Relaxed structures from a DFT study of the aqueous cleavage of the Si-H bond of Si(SiH3)3-H (a cluster model of silicon) by OH⁻ with N(CH3)4⁺; 3 further explicit waters, its parts already together

They can include metastable forms and fragments. Learned potentials proposed many of the starting structures.

The reactants' complex (4 C, 29 H, 1 N, 4 O and 4 Si atoms, singlet), relaxed in B3LYP-D4 in a continuum of water:
42
pbc="F F F"
Si 0.666 -1.754 -3.247
Si 0.578 -1.95 -0.912
Si 2.463 -3.067 -0.077
Si -1.363 -3.117 -0.301
H 0.519 -0.594 -0.31
O 2.43 1.723 -0.505
C -0.896 2.386 1.381
N -2.022 1.396 1.431
C -1.58 0.177 2.183
C -2.411 1.012 0.034
C -3.2 2.01 2.125
O 2.472 0.405 1.752
O 0.476 1.926 -2.225
O 4.165 0.372 -1.917
H 1.855 -0.979 -3.685
H -0.556 -1.08 -3.76
H 0.74 -3.11 -3.856
H 3.716 -2.35 -0.438
H 2.396 -3.178 1.404
H 2.532 -4.438 -0.648
H -2.579 -2.41 -0.784
H -1.346 -4.48 -0.896
H -1.458 -3.253 1.176
H 2.784 2.608 -0.335
H -0.046 1.923 0.868
H -1.237 3.271 0.832
H -0.624 2.653 2.408
H -2.405 -0.545 2.195
H -1.315 0.475 3.204
H -0.709 -0.248 1.673
H -3.224 0.278 0.089
H -1.537 0.578 -0.462
H -2.74 1.914 -0.494
H -3.51 2.899 1.563
H -2.899 2.286 3.143
H -4.01 1.272 2.152
H 2.433 0.924 0.878
H 1.586 0.03 1.855
H 1.243 1.855 -1.56
H 0.883 1.773 -3.09
H 4.23 -0.491 -1.484
H 3.5 0.897 -1.354

The products' complex (4 C, 29 H, 1 N, 4 O and 4 Si atoms, singlet), relaxed in B3LYP-D4 in a continuum of water:
42
pbc="F F F"
Si 2.835 0.749 3.215
Si 1.694 0.253 1.206
Si 2.469 1.843 -0.359
Si 2.565 -1.829 0.505
H -0.044 -2.769 4.188
O 0.081 0.245 1.371
C -2.072 -0.484 -3.874
N -1.643 0.011 -2.527
C -1.286 1.464 -2.618
C -2.763 -0.167 -1.547
C -0.449 -0.766 -2.063
O -0.813 0.405 3.883
O -1.28 2.462 0.862
O -1.143 -2.105 1.163
H 2.435 2.072 3.775
H 2.586 -0.271 4.273
H 4.307 0.793 2.982
H 2.066 3.23 0.009
H 3.958 1.817 -0.429
H 1.956 1.588 -1.734
H 2.287 -2.911 1.492
H 2.006 -2.271 -0.803
H 4.046 -1.743 0.348
H 0.552 -2.477 3.813
H -1.24 -0.348 -4.576
H -2.33 -1.546 -3.789
H -2.944 0.097 -4.198
H -0.973 1.809 -1.627
H -0.467 1.576 -3.338
H -2.17 2.019 -2.954
H -3.007 -1.234 -1.489
H -2.433 0.202 -0.57
H -3.629 0.406 -1.901
H 0.369 -0.612 -2.776
H -0.721 -1.826 -2.012
H -0.168 -0.4 -1.07
H -0.477 0.337 2.944
H -0.587 -0.45 4.277
H -0.759 1.627 1.05
H -1.224 2.973 1.682
H -0.902 -2.555 1.986
H -0.689 -1.216 1.23

An intermediate (4 C, 29 H, 1 N, 4 O and 4 Si atoms, singlet), relaxed in B3LYP-D4 in a continuum of water:
42
pbc="F F F"
Si 1.003 -0.352 -3.23
Si 0.647 -1.786 -1.104
Si -1.415 -2.384 -2.036
Si 2.489 -3.039 -1.821
H 0.836 -0.488 -0.393
O 1.84 -1.489 2.548
C -1.32 3.852 0.713
N -0.706 2.523 0.39
C -0.322 1.826 1.661
C -1.697 1.683 -0.359
C 0.514 2.73 -0.456
O 0.402 -2.563 0.548
O -0.252 -0.564 4.059
O -1.812 -1.591 1.904
H 2.227 0.526 -3.128
H 1.16 -0.962 -4.601
H -0.085 0.668 -3.463
H -2.187 -3.436 -1.304
H -1.227 -2.885 -3.429
H -2.322 -1.203 -2.129
H 2.221 -3.615 -3.17
H 2.887 -4.182 -0.942
H 3.703 -2.181 -1.956
H 2.361 -0.776 2.149
H -2.213 3.683 1.327
H -0.585 4.45 1.263
H -1.591 4.347 -0.227
H -1.224 1.682 2.265
H 0.403 2.451 2.195
H 0.122 0.858 1.405
H -1.965 2.203 -1.286
H -2.582 1.543 0.273
H -1.233 0.718 -0.584
H 1.222 3.355 0.101
H 0.956 1.751 -0.67
H 0.214 3.225 -1.386
H 0.345 -3.532 0.544
H 1.35 -1.907 1.787
H -0.279 -1.097 4.867
H 0.555 -0.874 3.575
H -1.049 -1.957 1.396
H -1.392 -1.212 2.704

An intermediate (4 C, 29 H, 1 N, 4 O and 4 Si atoms, singlet), relaxed in B3LYP-D4 in a continuum of water:
42
pbc="F F F"
Si -3.91 0.077 -2.109
Si -1.56 -0.193 -2.01
Si -0.722 -0.212 -4.204
Si -1.09 -2.312 -1.087
H -3.301 -0.125 1.435
O -0.816 1.078 -1.239
C 1.462 -0.576 1.262
N 2.547 0.201 0.579
C 3.877 -0.193 1.147
C 2.322 1.667 0.8
C 2.526 -0.092 -0.892
O -1.901 1.874 1.031
O -1.659 -0.953 3.068
O -0.37 1.446 3.385
H -4.317 1.338 -1.433
H -4.633 -1.057 -1.477
H -4.361 0.157 -3.528
H -1.307 -1.362 -4.948
H 0.759 -0.354 -4.215
H -1.072 1.039 -4.93
H 0.328 -2.709 -1.306
H -1.364 -2.388 0.372
H -1.955 -3.308 -1.778
H -1.184 1.381 -0.355
H 1.618 -1.642 1.062
H 1.515 -0.376 2.338
H 0.496 -0.245 0.867
H 4.018 -1.269 0.984
H 3.88 0.035 2.219
H 4.658 0.377 0.631
H 1.35 1.937 0.374
H 3.126 2.221 0.301
H 2.334 1.862 1.879
H 2.688 -1.166 -1.034
H 1.549 0.205 -1.288
H 3.325 0.485 -1.371
H -2.515 1.081 1.201
H -1.301 1.863 1.808
H -2.35 -0.644 2.383
H -1.112 -1.59 2.583
H -0.786 1.893 4.137
H -0.79 0.548 3.358
